Relaxed crystal structures

TaTe3 (Cmcm), relaxed in optB86b-vdW:
{"group": "Cmcm", "cell": {"a": 3.619, "b": 13.403, "c": 8.745}, "sites": [["Ta", "4c", 0, 0.2355, 0.25], ["Te", "4c", 0, 0.5761, 0.25], ["Te", "8f", 0, 0.1482, 0.5658]]}

SrPdIn2 (Cmcm), relaxed in optB86b-vdW:
{"group": "Cmcm", "cell": {"a": 4.528, "b": 10.853, "c": 7.93}, "sites": [["Sr", "4c", 0, 0.063, 0.25], ["Pd", "4c", 0, 0.7813, 0.25], ["In", "8f", 0, 0.351, 0.0537]]}

CaIrSn2 (Cmcm), relaxed in optB86b-vdW:
{"group": "Cmcm", "cell": {"a": 4.305, "b": 10.776, "c": 7.635}, "sites": [["Ca", "4c", 0, 0.0687, 0.25], ["Ir", "4c", 0, 0.7879, 0.25], ["Sn", "8f", 0, 0.3568, 0.046]]}

SrMg2Pd (Cmcm), relaxed in optB86b-vdW:
{"group": "Cmcm", "cell": {"a": 4.359, "b": 11.164, "c": 8.168}, "sites": [["Sr", "4c", 0, 0.0547, 0.25], ["Mg", "8f", 0, 0.3377, 0.0588], ["Pd", "4c", 0, 0.7721, 0.25]]}

LuPdGa2 (Cmcm), relaxed in optB86b-vdW:
{"group": "Cmcm", "cell": {"a": 4.348, "b": 9.963, "c": 6.528}, "sites": [["Lu", "4c", 0, 0.0869, 0.25], ["Pd", "4c", 0, 0.7991, 0.25], ["Ga", "8f", 0, 0.3729, 0.0514]]}

LaPdCd2 (Cmcm), relaxed in optB86b-vdW:
{"group": "Cmcm", "cell": {"a": 4.268, "b": 10.129, "c": 8.47}, "sites": [["La", "4c", 0, 0.0651, 0.25], ["Pd", "4c", 0, 0.7799, 0.25], ["Cd", "8f", 0, 0.3557, 0.0476]]}

CaAuIn2 (Cmcm), relaxed in optB86b-vdW:
{"group": "Cmcm", "cell": {"a": 4.572, "b": 10.818, "c": 7.622}, "sites": [["Ca", "4c", 0, 0.0757, 0.25], ["Au", "4c", 0, 0.7894, 0.25], ["In", "8f", 0, 0.3657, 0.0499]]}

BaIrIn2 (Cmcm), relaxed in optB86b-vdW:
{"group": "Cmcm", "cell": {"a": 4.405, "b": 11.367, "c": 8.174}, "sites": [["Ba", "4c", 0, 0.0562, 0.25], ["Ir", "4c", 0, 0.7809, 0.25], ["In", "8f", 0, 0.34, 0.0542]]}

NaAuIn2 (Cmcm), relaxed in optB86b-vdW:
{"group": "Cmcm", "cell": {"a": 4.456, "b": 10.528, "c": 7.972}, "sites": [["Na", "4c", 0, 0.0697, 0.25], ["Au", "4c", 0, 0.7838, 0.25], ["In", "8f", 0, 0.3618, 0.0504]]}

ScPt2Si (Cmcm), relaxed in optB86b-vdW:
{"group": "Cmcm", "cell": {"a": 3.688, "b": 9.863, "c": 6.992}, "sites": [["Sc", "4c", 0, 0.0485, 0.25], ["Pt", "8f", 0, 0.3625, 0.048], ["Si", "4c", 0, 0.767, 0.25]]}

CaPtIn2 (Cmcm), relaxed in optB86b-vdW:
{"group": "Cmcm", "cell": {"a": 4.407, "b": 10.419, "c": 7.853}, "sites": [["Ca", "4c", 0, 0.0683, 0.25], ["Pt", "4c", 0, 0.7828, 0.25], ["In", "8f", 0, 0.3576, 0.0514]]}
